Relaxed surfaces of ErIr3B (Pm-3m)

Miller indices refer to the conventional cell with roughly a = 4.2 Å. A slab's termination, or an adsorbate's site, needn't be the most stable one. Unless it was free, the lattice is the bulk crystal's, which may come from another functional.

A (111) slab (8 B, 8 Er and 24 Ir atoms), relaxed in RPBE:
40
Lattice="5.982 0 0 0 10.361 0 0 0 25.0485" pbc="T T F"
B 0 10.31 7.757
Er 0 3.501 8.77
Er 2.991 8.605 8.773
Ir 1.378 0.8 8.999
Ir 4.604 0.8 8.999
Ir 2.991 3.711 8.998
Ir 1.645 5.98 9.033
Ir 4.337 5.98 9.033
Ir 0 8.711 9.026
B 2.991 1.849 9.864
B 0 6.811 9.961
Ir 2.991 0.04 11.207
Ir 1.492 2.604 11.258
Ir 4.49 2.604 11.258
Ir 0 5.106 11.293
Ir 1.522 7.79 11.261
Ir 4.46 7.79 11.261
Er 0 0.004 11.382
Er 2.991 5.186 11.411
B 2.991 8.711 12.486
B 0 3.377 12.562
Er 0 6.901 13.637
Er 2.991 1.722 13.667
Ir 0 1.687 13.842
Ir 1.469 4.298 13.787
Ir 4.513 4.298 13.787
Ir 2.991 6.982 13.755
Ir 1.499 9.484 13.791
Ir 4.483 9.484 13.791
B 2.991 5.277 15.088
B 0 10.239 15.184
Ir 1.613 0.927 16.049
Ir 4.369 0.927 16.049
Ir 2.991 3.377 16.023
Ir 1.346 6.108 16.015
Ir 4.636 6.108 16.015
Ir 0 8.377 16.05
Er 0 3.483 16.276
Er 2.991 8.587 16.278
B 2.991 1.778 17.291

A (111) slab with H added as an adsorbate (16 B, 16 Er, 1 H and 48 Ir atoms), relaxed in RPBE with the first 42 atoms held:
81
Lattice="5.982 10.361 0 -5.982 10.361 0 0 0 25.0485" pbc="T T F"
B 0 10.31 6.507
B 0 20.671 6.507
Er 0 3.501 7.52
Er -2.991 8.605 7.523
Er 2.991 8.605 7.523
Er 0 13.862 7.52
Ir -4.604 11.161 7.749
Ir -1.378 11.161 7.749
Ir 1.378 11.161 7.749
Ir 4.604 11.161 7.749
Ir -2.991 14.072 7.748
Ir 2.991 14.072 7.748
Ir -1.645 5.98 7.783
Ir 1.645 5.98 7.783
Ir 0 8.711 7.776
Ir -1.645 16.341 7.783
Ir 1.645 16.341 7.783
Ir 0 19.072 7.776
B -2.991 12.21 8.614
B 2.991 12.21 8.614
B 0 6.811 8.711
B 0 17.172 8.711
Ir -1.492 2.604 10.008
Ir 1.492 2.604 10.008
Ir 0 5.106 10.043
Ir -4.46 7.79 10.011
Ir -1.522 7.79 10.011
Ir 1.522 7.79 10.011
Ir 4.46 7.79 10.011
Ir -2.991 10.401 9.957
Ir 2.991 10.401 9.957
Ir -1.492 12.965 10.008
Ir 1.492 12.965 10.008
Ir 0 15.467 10.043
Er 0 0.004 10.132
Er 0 10.365 10.132
Er -2.991 5.186 10.161
Er 2.991 5.186 10.161
B -2.991 8.711 11.236
B 2.991 8.711 11.236
B 0 3.377 11.312
B 0 13.738 11.312
Er 0 6.899 12.376
Er -2.991 12.083 12.419
Er 2.991 12.083 12.419
Er 0 17.263 12.391
Ir -1.468 4.299 12.541
Ir 1.468 4.299 12.541
Ir -2.992 6.981 12.507
Ir 2.992 6.981 12.507
Ir -4.482 9.485 12.536
Ir -1.498 9.484 12.549
Ir 1.498 9.484 12.549
Ir 4.482 9.485 12.536
Ir -1.467 14.661 12.538
Ir 1.467 14.661 12.538
Ir 0 1.687 12.586
Ir 0 12.052 12.594
B -3.01 5.27 13.833
B 3.01 5.27 13.833
B 0 10.268 13.935
B 0 20.602 13.923
Ir -1.355 6.096 14.753
Ir 1.355 6.096 14.753
Ir 0 8.387 14.78
Ir -4.377 11.286 14.803
Ir -1.62 11.298 14.805
Ir 1.62 11.298 14.805
Ir 4.377 11.286 14.803
Ir -2.993 13.737 14.777
Ir 2.993 13.737 14.777
Ir -1.34 16.472 14.774
Ir 1.34 16.472 14.774
Ir 0 18.747 14.802
Er 0 3.452 15.019
Er -3.016 8.6 15.01
Er 3.016 8.6 15.01
Er 0 13.847 15.033
H 0 6.879 15.955
B -3.005 12.144 16.047
B 3.005 12.144 16.047

A (111) slab with H added as an adsorbate (16 B, 16 Er, 1 H and 48 Ir atoms), relaxed in RPBE with the first 42 atoms held:
81
Lattice="5.982 10.361 0 -5.982 10.361 0 0 0 25.0485" pbc="T T F"
B 0 10.31 6.507
B 0 20.671 6.507
Er 0 3.501 7.52
Er -2.991 8.605 7.523
Er 2.991 8.605 7.523
Er 0 13.862 7.52
Ir -4.604 11.161 7.749
Ir -1.378 11.161 7.749
Ir 1.378 11.161 7.749
Ir 4.604 11.161 7.749
Ir -2.991 14.072 7.748
Ir 2.991 14.072 7.748
Ir -1.645 5.98 7.783
Ir 1.645 5.98 7.783
Ir 0 8.711 7.776
Ir -1.645 16.341 7.783
Ir 1.645 16.341 7.783
Ir 0 19.072 7.776
B -2.991 12.21 8.614
B 2.991 12.21 8.614
B 0 6.811 8.711
B 0 17.172 8.711
Ir -1.492 2.604 10.008
Ir 1.492 2.604 10.008
Ir 0 5.106 10.043
Ir -4.46 7.79 10.011
Ir -1.522 7.79 10.011
Ir 1.522 7.79 10.011
Ir 4.46 7.79 10.011
Ir -2.991 10.401 9.957
Ir 2.991 10.401 9.957
Ir -1.492 12.965 10.008
Ir 1.492 12.965 10.008
Ir 0 15.467 10.043
Er 0 0.004 10.132
Er 0 10.365 10.132
Er -2.991 5.186 10.161
Er 2.991 5.186 10.161
B -2.991 8.711 11.236
B 2.991 8.711 11.236
B 0 3.377 11.312
B 0 13.738 11.312
Er -0.002 6.898 12.39
Er -2.992 12.083 12.42
Er 2.99 12.08 12.419
Er -0.003 17.263 12.389
Ir -1.47 4.291 12.535
Ir 1.463 4.303 12.549
Ir -3 6.985 12.503
Ir 2.991 6.98 12.503
Ir -4.482 9.485 12.539
Ir 1.499 9.484 12.542
Ir 4.483 9.485 12.535
Ir -1.468 14.661 12.537
Ir 1.467 14.662 12.534
Ir 0 1.688 12.589
Ir -1.498 9.475 12.56
Ir -0.001 12.051 12.592
B -3.007 5.27 13.828
B 2.998 5.273 13.834
B -0.004 10.263 13.924
B 0 20.601 13.926
Ir -1.374 6.092 14.748
Ir 1.339 6.083 14.772
Ir -0.023 8.395 14.803
Ir -4.378 11.288 14.802
Ir -1.619 11.299 14.807
Ir 1.614 11.289 14.801
Ir 4.375 11.286 14.804
Ir -2.991 13.735 14.777
Ir 2.991 13.736 14.773
Ir -1.343 16.468 14.767
Ir 1.342 16.47 14.768
Ir 0.001 18.744 14.802
Er -0.008 3.467 15.029
Er -3.008 8.591 15.028
Er 3.024 8.602 14.994
Er 0 13.846 15.03
H 0.923 7.417 15.987
B -3.005 12.144 16.045
B 2.996 12.144 16.042

A (111) slab with CO added as an adsorbate (16 B, 1 C, 16 Er, 48 Ir and 1 O atoms), relaxed in RPBE with the first 42 atoms held:
82
Lattice="5.982 10.361 0 -5.982 10.361 0 0 0 25.0485" pbc="T T F"
B 0 10.31 6.507
B 0 20.671 6.507
Er 0 3.501 7.52
Er -2.991 8.605 7.523
Er 2.991 8.605 7.523
Er 0 13.862 7.52
Ir -4.604 11.161 7.749
Ir -1.378 11.161 7.749
Ir 1.378 11.161 7.749
Ir 4.604 11.161 7.749
Ir -2.991 14.072 7.748
Ir 2.991 14.072 7.748
Ir -1.645 5.98 7.783
Ir 1.645 5.98 7.783
Ir 0 8.711 7.776
Ir -1.645 16.341 7.783
Ir 1.645 16.341 7.783
Ir 0 19.072 7.776
B -2.991 12.21 8.614
B 2.991 12.21 8.614
B 0 6.811 8.711
B 0 17.172 8.711
Ir -1.492 2.604 10.008
Ir 1.492 2.604 10.008
Ir 0 5.106 10.043
Ir -4.46 7.79 10.011
Ir -1.522 7.79 10.011
Ir 1.522 7.79 10.011
Ir 4.46 7.79 10.011
Ir -2.991 10.401 9.957
Ir 2.991 10.401 9.957
Ir -1.492 12.965 10.008
Ir 1.492 12.965 10.008
Ir 0 15.467 10.043
Er 0 0.004 10.132
Er 0 10.365 10.132
Er -2.991 5.186 10.161
Er 2.991 5.186 10.161
B -2.991 8.711 11.236
B 2.991 8.711 11.236
B 0 3.377 11.312
B 0 13.738 11.312
Er 0.012 6.91 12.385
Er -2.993 12.083 12.415
Er 2.998 12.092 12.42
Er 0.011 17.264 12.391
Ir 1.467 4.293 12.542
Ir -2.963 6.968 12.52
Ir 2.998 6.984 12.501
Ir -4.474 9.475 12.537
Ir -1.505 9.492 12.547
Ir 1.502 9.485 12.543
Ir 4.488 9.488 12.534
Ir -1.467 14.664 12.532
Ir 1.472 14.66 12.531
Ir -0.001 1.702 12.589
Ir -1.457 4.34 12.568
Ir -0.002 12.051 12.591
B -3.009 5.266 13.823
B 3.012 5.272 13.832
B 0 10.258 13.934
B 0.001 20.597 13.918
Ir 1.385 6.123 14.744
Ir 0.044 8.391 14.773
Ir -4.382 11.28 14.802
Ir -1.621 11.297 14.795
Ir 1.624 11.296 14.796
Ir 4.385 11.289 14.799
Ir -2.991 13.736 14.769
Ir 2.986 13.735 14.786
Ir -1.333 16.471 14.769
Ir 1.341 16.462 14.776
Ir 0.006 18.746 14.801
Er 0.017 3.442 15.025
Ir -1.42 6.05 15.009
Er -3.018 8.608 15.007
Er 3.014 8.598 15.024
Er 0.004 13.845 15.03
B -3.006 12.142 16.039
B 3.006 12.128 16.045
C -1.328 6.151 16.855
O -1.316 6.175 18.026

A (111) slab with CO added as an adsorbate (16 B, 1 C, 16 Er, 48 Ir and 1 O atoms), relaxed in RPBE with the first 42 atoms held:
82
Lattice="5.982 10.361 0 -5.982 10.361 0 0 0 25.0485" pbc="T T F"
B 0 10.31 6.507
B 0 20.671 6.507
Er 0 3.501 7.52
Er -2.991 8.605 7.523
Er 2.991 8.605 7.523
Er 0 13.862 7.52
Ir -4.604 11.161 7.749
Ir -1.378 11.161 7.749
Ir 1.378 11.161 7.749
Ir 4.604 11.161 7.749
Ir -2.991 14.072 7.748
Ir 2.991 14.072 7.748
Ir -1.645 5.98 7.783
Ir 1.645 5.98 7.783
Ir 0 8.711 7.776
Ir -1.645 16.341 7.783
Ir 1.645 16.341 7.783
Ir 0 19.072 7.776
B -2.991 12.21 8.614
B 2.991 12.21 8.614
B 0 6.811 8.711
B 0 17.172 8.711
Ir -1.492 2.604 10.008
Ir 1.492 2.604 10.008
Ir 0 5.106 10.043
Ir -4.46 7.79 10.011
Ir -1.522 7.79 10.011
Ir 1.522 7.79 10.011
Ir 4.46 7.79 10.011
Ir -2.991 10.401 9.957
Ir 2.991 10.401 9.957
Ir -1.492 12.965 10.008
Ir 1.492 12.965 10.008
Ir 0 15.467 10.043
Er 0 0.004 10.132
Er 0 10.365 10.132
Er -2.991 5.186 10.161
Er 2.991 5.186 10.161
B -2.991 8.711 11.236
B 2.991 8.711 11.236
B 0 3.377 11.312
B 0 13.738 11.312
Er 0.002 6.904 12.386
Er -2.993 12.087 12.419
Er 2.989 12.081 12.415
Er 0.003 17.261 12.399
Ir -1.462 4.298 12.531
Ir 1.473 4.302 12.534
Ir -2.987 6.994 12.506
Ir 2.994 6.985 12.527
Ir -1.504 9.491 12.529
Ir 1.503 9.485 12.53
Ir -1.487 14.656 12.54
Ir 1.459 14.653 12.539
Ir 0 1.69 12.594
Ir -4.481 9.503 12.552
Ir 4.474 9.475 12.575
Ir -0.007 12.051 12.579
B -2.971 5.266 13.806
B 2.979 5.272 13.841
B 0.004 10.237 13.907
B -0.003 20.631 13.927
Ir -1.356 6.109 14.766
Ir 1.323 6.106 14.758
Ir -0.025 8.388 14.799
Ir -4.36 11.298 14.809
Ir -1.599 11.284 14.797
Ir 1.592 11.294 14.802
Ir 4.354 11.309 14.794
Ir -2.993 13.732 14.784
Ir 2.985 13.743 14.771
Ir -1.346 16.447 14.816
Ir 1.396 16.445 14.752
Ir 0.031 18.767 14.845
Er -0.004 3.488 15.031
Er -2.956 8.602 15.031
Er 0.005 13.81 15.032
Er 2.867 8.64 15.116
B -2.959 12.135 16.047
B 2.967 12.154 16.041
C -1.085 17.841 16.229
O 4.188 7.91 17.141

A (111) slab with CO added as an adsorbate (16 B, 1 C, 16 Er, 48 Ir and 1 O atoms), relaxed in RPBE with the first 42 atoms held:
82
Lattice="5.982 10.361 0 -5.982 10.361 0 0 0 25.0485" pbc="T T F"
B 0 10.31 6.507
B 0 20.671 6.507
Er 0 3.501 7.52
Er -2.991 8.605 7.523
Er 2.991 8.605 7.523
Er 0 13.862 7.52
Ir -4.604 11.161 7.749
Ir -1.378 11.161 7.749
Ir 1.378 11.161 7.749
Ir 4.604 11.161 7.749
Ir -2.991 14.072 7.748
Ir 2.991 14.072 7.748
Ir -1.645 5.98 7.783
Ir 1.645 5.98 7.783
Ir 0 8.711 7.776
Ir -1.645 16.341 7.783
Ir 1.645 16.341 7.783
Ir 0 19.072 7.776
B -2.991 12.21 8.614
B 2.991 12.21 8.614
B 0 6.811 8.711
B 0 17.172 8.711
Ir -1.492 2.604 10.008
Ir 1.492 2.604 10.008
Ir 0 5.106 10.043
Ir -4.46 7.79 10.011
Ir -1.522 7.79 10.011
Ir 1.522 7.79 10.011
Ir 4.46 7.79 10.011
Ir -2.991 10.401 9.957
Ir 2.991 10.401 9.957
Ir -1.492 12.965 10.008
Ir 1.492 12.965 10.008
Ir 0 15.467 10.043
Er 0 0.004 10.132
Er 0 10.365 10.132
Er -2.991 5.186 10.161
Er 2.991 5.186 10.161
B -2.991 8.711 11.236
B 2.991 8.711 11.236
B 0 3.377 11.312
B 0 13.738 11.312
Er 0.001 6.902 12.369
Er -2.992 12.084 12.42
Er 2.991 12.084 12.42
Er 0 17.263 12.391
Ir 1.469 4.292 12.55
Ir -2.999 6.978 12.514
Ir 3 6.981 12.512
Ir -4.477 9.483 12.531
Ir 4.478 9.484 12.531
Ir -1.464 14.663 12.536
Ir 1.464 14.663 12.537
Ir 0 1.693 12.582
Ir -1.471 4.291 12.552
Ir -1.505 9.491 12.568
Ir 1.505 9.492 12.567
Ir -0.001 12.06 12.598
B -3.019 5.264 13.832
B 3.02 5.265 13.829
B -0.001 10.288 13.932
B 0 20.603 13.902
Ir -1.345 6.103 14.743
Ir 1.355 6.102 14.742
Ir 0.005 8.389 14.778
Ir -4.388 11.282 14.805
Ir -1.629 11.309 14.807
Ir 1.628 11.309 14.808
Ir 4.388 11.283 14.805
Ir -2.991 13.734 14.778
Ir 2.989 13.731 14.778
Ir -1.336 16.476 14.773
Ir 1.333 16.476 14.772
Ir 0 18.759 14.801
Er 0.001 3.431 15.024
Er -3.043 8.612 15.009
Er 3.042 8.612 15.012
Er -0.001 13.852 15.038
B -3.026 12.148 16.05
B 3.025 12.143 16.051
C -0.053 6.899 16.289
O -0.042 6.863 17.491

A (111) slab with O added as an adsorbate (16 B, 16 Er, 48 Ir and 1 O atoms), relaxed in RPBE with the first 42 atoms held:
81
Lattice="5.982 10.361 0 -5.982 10.361 0 0 0 25.0485" pbc="T T F"
B 0 10.31 6.507
B 0 20.671 6.507
Er 0 3.501 7.52
Er -2.991 8.605 7.523
Er 2.991 8.605 7.523
Er 0 13.862 7.52
Ir -4.604 11.161 7.749
Ir -1.378 11.161 7.749
Ir 1.378 11.161 7.749
Ir 4.604 11.161 7.749
Ir -2.991 14.072 7.748
Ir 2.991 14.072 7.748
Ir -1.645 5.98 7.783
Ir 1.645 5.98 7.783
Ir 0 8.711 7.776
Ir -1.645 16.341 7.783
Ir 1.645 16.341 7.783
Ir 0 19.072 7.776
B -2.991 12.21 8.614
B 2.991 12.21 8.614
B 0 6.811 8.711
B 0 17.172 8.711
Ir -1.492 2.604 10.008
Ir 1.492 2.604 10.008
Ir 0 5.106 10.043
Ir -4.46 7.79 10.011
Ir -1.522 7.79 10.011
Ir 1.522 7.79 10.011
Ir 4.46 7.79 10.011
Ir -2.991 10.401 9.957
Ir 2.991 10.401 9.957
Ir -1.492 12.965 10.008
Ir 1.492 12.965 10.008
Ir 0 15.467 10.043
Er 0 0.004 10.132
Er 0 10.365 10.132
Er -2.991 5.186 10.161
Er 2.991 5.186 10.161
B -2.991 8.711 11.236
B 2.991 8.711 11.236
B 0 3.377 11.312
B 0 13.738 11.312
Er 0.002 6.902 12.381
Er -2.991 12.088 12.38
Er 2.991 12.082 12.411
Er -0.002 17.264 12.381
Ir -1.476 4.305 12.541
Ir 1.458 4.292 12.534
Ir -2.991 6.978 12.51
Ir 2.991 6.978 12.514
Ir -4.474 9.484 12.54
Ir -1.508 9.484 12.54
Ir 1.49 9.489 12.546
Ir 4.491 9.489 12.547
Ir -1.458 14.653 12.534
Ir 1.476 14.666 12.541
Ir 0.002 1.692 12.582
Ir -0.002 12.053 12.582
B 2.991 5.222 13.851
B -2.991 5.279 13.86
B -5.925 10.279 13.959
B -0.057 10.28 13.959
Ir -2.991 13.694 14.733
Ir -1.335 6.126 14.763
Ir 1.357 6.112 14.753
Ir 0.008 8.391 14.783
Ir -4.315 11.332 14.763
Ir -1.668 11.333 14.762
Ir 1.609 11.281 14.78
Ir 4.374 11.281 14.781
Ir 2.991 13.723 14.769
Ir -1.358 16.473 14.753
Ir 1.335 16.487 14.763
Ir -0.008 18.752 14.783
Er 0.012 3.478 15.042
Er 2.991 8.591 15.039
Er -0.011 13.839 15.043
Er -2.991 8.608 15.051
B 2.99 12.122 16.026
B -2.99 12.104 16.453
O -2.991 12.201 17.703

A (111) slab (16 B, 16 Er and 48 Ir atoms), relaxed in RPBE with the first 42 atoms held:
80
Lattice="5.982 10.361 0 -5.982 10.361 0 0 0 25.0485" pbc="T T F"
B 0 10.31 6.507
B 0 20.671 6.507
Er 0 3.501 7.52
Er -2.991 8.605 7.523
Er 2.991 8.605 7.523
Er 0 13.862 7.52
Ir -4.604 11.161 7.749
Ir -1.378 11.161 7.749
Ir 1.378 11.161 7.749
Ir 4.604 11.161 7.749
Ir -2.991 14.072 7.748
Ir 2.991 14.072 7.748
Ir -1.645 5.98 7.783
Ir 1.645 5.98 7.783
Ir 0 8.711 7.776
Ir -1.645 16.341 7.783
Ir 1.645 16.341 7.783
Ir 0 19.072 7.776
B -2.991 12.21 8.614
B 2.991 12.21 8.614
B 0 6.811 8.711
B 0 17.172 8.711
Ir -1.492 2.604 10.008
Ir 1.492 2.604 10.008
Ir 0 5.106 10.043
Ir -4.46 7.79 10.011
Ir -1.522 7.79 10.011
Ir 1.522 7.79 10.011
Ir 4.46 7.79 10.011
Ir -2.991 10.401 9.957
Ir 2.991 10.401 9.957
Ir -1.492 12.965 10.008
Ir 1.492 12.965 10.008
Ir 0 15.467 10.043
Er 0 0.004 10.132
Er 0 10.365 10.132
Er -2.991 5.186 10.161
Er 2.991 5.186 10.161
B -2.991 8.711 11.236
B 2.991 8.711 11.236
B 0 3.377 11.312
B 0 13.738 11.312
Er 0 6.901 12.386
Er -2.991 12.083 12.416
Er 2.991 12.083 12.416
Er 0 17.262 12.386
Ir -1.469 4.299 12.537
Ir 1.469 4.299 12.537
Ir -2.991 6.982 12.504
Ir 2.991 6.982 12.504
Ir -4.484 9.484 12.54
Ir -1.498 9.484 12.54
Ir 1.498 9.484 12.54
Ir 4.484 9.484 12.54
Ir -1.469 14.66 12.537
Ir 1.469 14.66 12.537
Ir 0 1.687 12.591
Ir 0 12.048 12.591
B -2.991 5.279 13.838
B 2.991 5.279 13.838
B 0 10.239 13.935
B 0 20.6 13.935
Ir -1.345 6.107 14.765
Ir 1.345 6.108 14.765
Ir 0 8.375 14.8
Ir -4.369 11.288 14.797
Ir -1.613 11.288 14.797
Ir 1.613 11.288 14.797
Ir 4.369 11.288 14.797
Ir -2.991 13.739 14.772
Ir 2.991 13.739 14.772
Ir -1.345 16.469 14.765
Ir 1.345 16.469 14.765
Ir 0 18.736 14.8
Er 0 3.483 15.027
Er -2.991 8.585 15.029
Er 2.991 8.585 15.03
Er 0 13.844 15.027
B -2.991 12.144 16.038
B 2.991 12.144 16.038

A (111) slab with OH added as an adsorbate (16 B, 16 Er, 1 H, 48 Ir and 1 O atoms), relaxed in RPBE with the first 42 atoms held:
82
Lattice="5.982 10.361 0 -5.982 10.361 0 0 0 25.0485" pbc="T T F"
B 0 10.31 6.507
B 0 20.671 6.507
Er 0 3.501 7.52
Er -2.991 8.605 7.523
Er 2.991 8.605 7.523
Er 0 13.862 7.52
Ir -4.604 11.161 7.749
Ir -1.378 11.161 7.749
Ir 1.378 11.161 7.749
Ir 4.604 11.161 7.749
Ir -2.991 14.072 7.748
Ir 2.991 14.072 7.748
Ir -1.645 5.98 7.783
Ir 1.645 5.98 7.783
Ir 0 8.711 7.776
Ir -1.645 16.341 7.783
Ir 1.645 16.341 7.783
Ir 0 19.072 7.776
B -2.991 12.21 8.614
B 2.991 12.21 8.614
B 0 6.811 8.711
B 0 17.172 8.711
Ir -1.492 2.604 10.008
Ir 1.492 2.604 10.008
Ir 0 5.106 10.043
Ir -4.46 7.79 10.011
Ir -1.522 7.79 10.011
Ir 1.522 7.79 10.011
Ir 4.46 7.79 10.011
Ir -2.991 10.401 9.957
Ir 2.991 10.401 9.957
Ir -1.492 12.965 10.008
Ir 1.492 12.965 10.008
Ir 0 15.467 10.043
Er 0 0.004 10.132
Er 0 10.365 10.132
Er -2.991 5.186 10.161
Er 2.991 5.186 10.161
B -2.991 8.711 11.236
B 2.991 8.711 11.236
B 0 3.377 11.312
B 0 13.738 11.312
Er 0.002 6.901 12.384
Er -2.989 12.083 12.383
Er 2.991 12.081 12.415
Er -0.002 17.263 12.383
Ir -1.476 4.304 12.536
Ir 1.462 4.296 12.537
Ir -2.991 6.98 12.504
Ir 2.991 6.975 12.514
Ir -4.483 9.483 12.541
Ir -1.498 9.482 12.541
Ir 1.492 9.487 12.547
Ir 4.489 9.486 12.546
Ir -1.463 14.658 12.535
Ir 1.477 14.666 12.534
Ir -0.007 1.69 12.585
Ir 0.007 12.049 12.585
B 2.99 5.223 13.86
B -2.99 5.281 13.853
B -0.048 10.272 13.959
B 0.047 20.633 13.957
Ir -2.99 13.68 14.739
Ir -1.339 6.122 14.767
Ir 1.355 6.114 14.759
Ir 0.007 8.387 14.791
Ir -4.319 11.335 14.771
Ir -1.66 11.332 14.788
Ir 1.609 11.281 14.794
Ir 4.371 11.281 14.789
Ir 2.992 13.73 14.772
Ir -1.356 16.475 14.758
Ir 1.34 16.483 14.766
Ir -0.009 18.748 14.787
Er 0.002 3.484 15.021
Er -2.992 8.597 15.02
Er 2.99 8.589 15.029
Er 0.003 13.848 15.002
B 2.992 12.13 16.034
B -2.997 12.033 16.329
O -3.075 12.097 17.698
H -2.238 11.922 18.157

A (111) slab with C added as an adsorbate (6 B, 1 C, 6 Er and 18 Ir atoms), relaxed in RPBE with the first 19 atoms held:
31
Lattice="5.982 0 0 0 10.361 0 0 0 22.6064" pbc="T T F"
B 0 10.359 6.521
Er 0 3.483 7.55
Er 2.991 8.621 7.565
Ir 1.41 0.838 7.74
Ir 4.572 0.838 7.74
Ir 2.991 3.617 7.737
Ir 1.646 5.95 7.712
Ir 4.336 5.95 7.712
Ir 0 8.727 7.738
B 0 6.805 8.623
B 2.991 1.816 8.776
Ir 1.483 7.737 10.021
Ir 4.499 7.737 10.021
Er 0 0 10.053
Ir 2.991 0 10.053
Ir 1.483 2.624 10.085
Ir 4.499 2.624 10.085
Ir 0 5.181 10.053
Er 2.991 5.181 10.053
B 2.994 8.617 11.261
B 5.929 3.496 11.368
Ir 0.037 1.61 12.387
Ir 4.352 4.392 12.446
Ir 1.439 9.521 12.378
Ir 4.637 9.485 12.391
Ir 1.574 4.034 12.539
Er 0.262 6.822 12.538
Ir 3.387 6.994 12.509
Er 3.06 1.61 12.578
C 2.667 5.407 13.238
B 0.007 0.009 13.609

A (111) slab with C added as an adsorbate (6 B, 1 C, 6 Er and 18 Ir atoms), relaxed in RPBE with the first 19 atoms held:
31
Lattice="5.982 0 0 0 10.361 0 0 0 22.6064" pbc="T T F"
B 0 10.359 6.521
Er 0 3.483 7.55
Er 2.991 8.621 7.565
Ir 1.41 0.838 7.74
Ir 4.572 0.838 7.74
Ir 2.991 3.617 7.737
Ir 1.646 5.95 7.712
Ir 4.336 5.95 7.712
Ir 0 8.727 7.738
B 0 6.805 8.623
B 2.991 1.816 8.776
Ir 1.483 7.737 10.021
Ir 4.499 7.737 10.021
Er 0 0 10.053
Ir 2.991 0 10.053
Ir 1.483 2.624 10.085
Ir 4.499 2.624 10.085
Ir 0 5.181 10.053
Er 2.991 5.181 10.053
B 2.991 8.622 11.257
B 0 3.444 11.386
Ir 0 1.593 12.412
Ir 1.586 4.397 12.427
Ir 4.396 4.397 12.427
Ir 2.991 6.837 12.432
Ir 1.428 9.51 12.392
Ir 4.554 9.51 12.392
Er 2.991 1.687 12.529
Er 0 6.938 12.515
C 2.991 5.21 13.529
B 0 10.304 13.617

A (111) slab (6 B, 6 Er and 18 Ir atoms), relaxed in RPBE with the first 19 atoms held:
30
Lattice="5.982 0 0 0 10.361 0 0 0 22.6064" pbc="T T F"
B 0 10.359 6.521
Er 0 3.483 7.55
Er 2.991 8.621 7.565
Ir 1.41 0.838 7.74
Ir 4.572 0.838 7.74
Ir 2.991 3.617 7.737
Ir 1.646 5.95 7.712
Ir 4.336 5.95 7.712
Ir 0 8.727 7.738
B 0 6.805 8.623
B 2.991 1.816 8.776
Ir 1.483 7.737 10.021
Ir 4.499 7.737 10.021
Er 0 0 10.053
Ir 2.991 0 10.053
Ir 1.483 2.624 10.085
Ir 4.499 2.624 10.085
Ir 0 5.181 10.053
Er 2.991 5.181 10.053
B 2.991 8.546 11.328
B 0 3.559 11.486
Ir 0 1.633 12.36
Ir 1.647 4.412 12.393
Ir 4.335 4.412 12.392
Ir 2.991 6.747 12.367
Ir 1.412 9.524 12.367
Ir 4.571 9.523 12.368
Er 2.991 1.739 12.541
Er 0 6.878 12.555
B 0.001 0.008 13.582

A (111) slab with N added as an adsorbate (6 B, 6 Er, 18 Ir and 1 N atoms), relaxed in RPBE with the first 19 atoms held:
31
Lattice="5.982 0 0 0 10.361 0 0 0 22.6064" pbc="T T F"
B 0 10.359 6.521
Er 0 3.483 7.55
Er 2.991 8.621 7.565
Ir 1.41 0.838 7.74
Ir 4.572 0.838 7.74
Ir 2.991 3.617 7.737
Ir 1.646 5.95 7.712
Ir 4.336 5.95 7.712
Ir 0 8.727 7.738
B 0 6.805 8.623
B 2.991 1.816 8.776
Ir 1.483 7.737 10.021
Ir 4.499 7.737 10.021
Er 0 0 10.053
Ir 2.991 0 10.053
Ir 1.483 2.624 10.085
Ir 4.499 2.624 10.085
Ir 0 5.181 10.053
Er 2.991 5.181 10.053
B 2.972 8.541 11.335
B 0.038 3.547 11.475
Ir 5.955 1.662 12.325
Ir 4.522 9.518 12.319
Ir 1.68 4.409 12.401
Ir 4.359 4.404 12.375
Ir 3.014 6.726 12.373
Ir 1.398 9.536 12.393
Er 0.021 6.895 12.551
Er 3.046 1.691 12.721
B 0.084 10.297 13.769
N 4.854 0.624 13.897
